Relaxed structures: In0.1875Ga0.8125As0.5625P0.4375/In0.125Al0.875As0.25P0.75 on GaAs(001)

Each layer is strained to the substrate's lattice, and an alloy is one quasirandom cell.

Bulk In0.125Al0.875As0.25P0.75, strained in its (001) plane (14 Al, 4 As, 2 In and 12 P atoms), relaxed in r2SCAN+rVV10:
32
Lattice="7.9917 0 0 0 7.9917 0 0 0 10.9431" pbc="T T T"
Al 4.012 7.976 0.581
Al 7.971 7.981 0.582
Al 4.005 4.019 0.66
In 7.977 4.011 0.672
P 2.101 4.103 2.038
As 1.998 7.882 1.953
As 5.986 7.986 2.043
P 5.885 4.004 2.125
In 2.05 2.022 3.431
Al 5.934 2.027 3.447
Al 2.016 5.961 3.47
Al 5.975 5.966 3.479
P 0.007 5.97 4.8
P 3.989 5.985 4.828
P 4.085 2.007 4.915
As 7.901 2.014 4.886
Al 4.008 4.013 6.206
Al 7.986 4.051 6.233
Al 0.031 7.931 6.179
Al 3.97 7.975 6.15
P 2.007 4.003 7.537
P 2.018 7.985 7.515
As 5.978 7.974 7.534
P 5.99 4.013 7.555
Al 2.014 1.993 8.857
Al 5.98 2.031 8.892
Al 2.023 5.999 8.863
Al 5.975 5.96 8.899
P 7.991 6.068 10.136
P 0.006 1.928 10.158
P 3.99 2.021 10.243
P 4.002 5.974 10.222

A superlattice of the two layers (20 Al, 20 As, 20 Ga, 8 In and 28 P atoms), relaxed in r2SCAN:
96
Lattice="7.9917 0 0 0 7.9917 0 0 0 33.2874" pbc="T T T"
Ga 4.01 4.02 0.693
Ga 7.986 4.052 0.757
In 0.039 7.93 0.766
Ga 3.98 7.956 0.769
As 2.034 4.007 2.131
As 5.965 4.022 2.15
P 2.108 7.972 2.219
As 5.909 7.968 2.239
Ga 2.08 1.97 3.526
Ga 5.926 2.018 3.567
Ga 2.051 6.01 3.57
Ga 5.959 5.973 3.604
P 0.002 5.93 4.824
As 0.014 2.06 4.866
P 4.011 6 4.947
P 3.994 1.982 4.956
Ga 4.004 4.005 6.226
Ga 7.983 4.066 6.251
Ga 4.013 7.969 6.319
In 7.973 7.926 6.365
As 2.018 4.102 7.604
As 5.968 4.013 7.684
P 2.113 7.882 7.714
P 5.879 7.983 7.798
In 2.027 1.991 9.083
Ga 5.942 1.984 9.096
Ga 2.089 6.001 9.123
Ga 5.91 6.016 9.137
As 0.011 5.939 10.445
As 7.896 2.07 10.531
As 4.072 2.003 10.649
P 3.991 5.994 10.558
Ga 7.977 4.025 11.958
Ga 4.008 4.07 11.957
Ga 3.973 7.925 11.968
In 0.036 7.98 12.043
As 2.006 4.018 13.368
As 5.985 4.034 13.391
P 2.134 7.983 13.447
As 5.872 7.974 13.463
Ga 2.094 1.976 14.76
Ga 5.905 2.02 14.797
Ga 2.039 6.03 14.801
Ga 5.967 5.992 14.843
As 0.009 1.92 16.075
P 0.002 6.083 16.071
P 3.991 2.033 16.218
P 4.006 5.971 16.182
Al 7.97 7.943 17.505
Al 4.013 7.973 17.473
Al 4.005 4.03 17.565
In 7.976 4.048 17.567
P 2.1 4.112 18.935
As 2.007 7.873 18.854
As 5.978 7.979 18.946
P 5.886 4.01 19.023
In 2.045 2.021 20.317
Al 5.933 2.029 20.338
Al 2.021 5.959 20.374
Al 5.968 5.964 20.382
P 0.006 5.97 21.692
P 3.988 5.983 21.731
P 4.082 2.008 21.802
As 7.9 2.014 21.773
Al 3.968 7.978 23.041
Al 4.006 4.009 23.098
Al 7.984 4.05 23.119
Al 0.029 7.932 23.063
P 2.003 4.001 24.422
P 5.99 4.01 24.439
P 2.012 7.985 24.397
As 5.98 7.975 24.416
Al 2.007 1.991 25.738
Al 2.015 5.999 25.741
Al 5.981 2.029 25.771
Al 5.976 5.96 25.776
P 0.003 1.928 27.041
P 7.987 6.061 27.02
P 3.987 2.013 27.109
P 4 5.977 27.086
Al 4.001 4.017 28.449
Al 4.01 7.971 28.394
Al 7.967 7.979 28.399
In 7.974 4.006 28.509
P 2.122 4.096 29.842
As 1.996 7.876 29.765
P 5.855 3.997 29.929
As 5.983 7.982 29.858
In 2.077 2.015 31.237
Al 5.906 2.025 31.255
Al 2.029 5.951 31.271
Al 5.96 5.955 31.279
P 0.006 5.888 32.545
As 7.9 2.092 32.63
P 3.99 6.01 32.646
P 4.084 1.971 32.754
